Relaxed crystal structures

Bi2Ge3Te6 (R3m), relaxed in optB86b-vdW:
{"group": "R3m", "cell": {"a": 4.272, "c": 63.765}, "sites": [["Bi", "3a", 0, 0, 0], ["Bi", "3a", 0, 0, 0.2671], ["Ge", "3a", 0, 0, 0.4512], ["Ge", "3a", 0, 0, 0.5386], ["Ge", "3a", 0, 0, 0.7284], ["Te", "3a", 0, 0, 0.0841], ["Te", "3a", 0, 0, 0.1832], ["Te", "3a", 0, 0, 0.3622], ["Te", "3a", 0, 0, 0.634], ["Te", "3a", 0, 0, 0.8065], ["Te", "3a", 0, 0, 0.9053]]}

Bi2Ge3Te6 (P63mc), relaxed in optB86b-vdW:
{"group": "P6_3mc", "cell": {"a": 4.251, "c": 43.152}, "sites": [["Te", "2a", 0, 0, 0], ["Ge", "2b", "1/3", "2/3", 0.0328], ["Te", "2b", "1/3", "2/3", 0.5824], ["Bi", "2a", 0, 0, 0.1248], ["Te", "2b", "1/3", "2/3", 0.1747], ["Bi", "2b", "1/3", "2/3", 0.7234], ["Te", "2a", 0, 0, 0.2664], ["Ge", "2b", "1/3", "2/3", 0.3152], ["Te", "2b", "1/3", "2/3", 0.8485], ["Ge", "2a", 0, 0, 0.3988], ["Te", "2b", "1/3", "2/3", 0.4316]]}

GeTe (P63mc), relaxed in optB86b-vdW:
{"group": "P6_3mc", "cell": {"a": 4.034, "c": 16.1}, "sites": [["Te", "2b", "1/3", "2/3", 0], ["Ge", "2b", "1/3", "2/3", 0.5937], ["Ge", "2a", 0, 0, 0.2084], ["Te", "2b", "1/3", "2/3", 0.3019]]}

BiGeTe3 (Cmc21), relaxed in optB86b-vdW:
{"group": "Cmc2_1", "cell": {"a": 12.738, "b": 7.353, "c": 14.499}, "sites": [["Bi", "8b", 0.3329, 0.1651, 0.25], ["Ge", "4a", 0, 0.1662, 0.3326], ["Ge", "4a", 0, 0.1664, 0.1647], ["Te", "4a", 0, 0.5032, 0.3906], ["Te", "8b", 0.1682, 0.9971, 0.3909], ["Te", "4a", 0, 0.8274, 0.1091], ["Te", "8b", 0.1695, 0.335, 0.1085]]}

GeTe (P-31c), relaxed in optB86b-vdW:
{"group": "P-31c", "cell": {"a": 10.646, "c": 16.924}, "sites": [["Te", "4e", 0, 0, 0.14], ["Te", "12i", 0.1396, 0.4277, 0.1444], ["Te", "12i", 0.8586, 0.5712, 0.1438], ["Ge", "4f", "1/3", "2/3", 0.0562], ["Ge", "12i", 0.4761, 0.0964, 0.0544], ["Ge", "12i", 0.1918, 0.2412, 0.0538]]}

Bi2Te3 (P-31c), relaxed in optB86b-vdW:
{"group": "P-31c", "cell": {"a": 11.589, "c": 21.945}, "sites": [["Te", "2b", 0, 0, 0], ["Te", "12i", 0.1467, 0.4298, -0.0006], ["Te", "4f", "1/3", "2/3", 0.1694], ["Te", "12i", 0.4718, 0.0938, 0.1744], ["Te", "12i", 0.1939, 0.2382, 0.1734], ["Bi", "4f", "1/3", "2/3", 0.9043], ["Bi", "12i", 0.4755, 0.0918, 0.9072], ["Bi", "12i", 0.1908, 0.2365, 0.9061]]}

Bi2Te3 (P-3c1), relaxed in optB86b-vdW:
{"group": "P-3c1", "cell": {"a": 11.587, "c": 21.956}, "sites": [["Te", "2b", 0, 0, 0], ["Te", "12g", 0.1423, 0.4296, 0.0008], ["Te", "4d", "1/3", "2/3", 0.1753], ["Te", "12g", 0.4771, 0.0973, 0.1743], ["Te", "12g", 0.1867, 0.2385, 0.1715], ["Bi", "4d", "1/3", "2/3", 0.905], ["Bi", "12g", 0.4774, 0.0964, 0.9055], ["Bi", "12g", 0.1911, 0.2404, 0.9075]]}

Bi2Te3 (Pnma), relaxed in optB86b-vdW:
{"group": "Pnma", "cell": {"a": 12.81, "b": 4.361, "c": 12.347}, "sites": [["Bi", "4c", 0.5107, 0.25, 0.1689], ["Bi", "4c", 0.6512, 0.75, 0.457], ["Te", "4c", 0.6305, 0.75, 0.05], ["Te", "4c", 0.7191, 0.25, 0.2977], ["Te", "4c", 0.4396, 0.75, 0.3614]]}
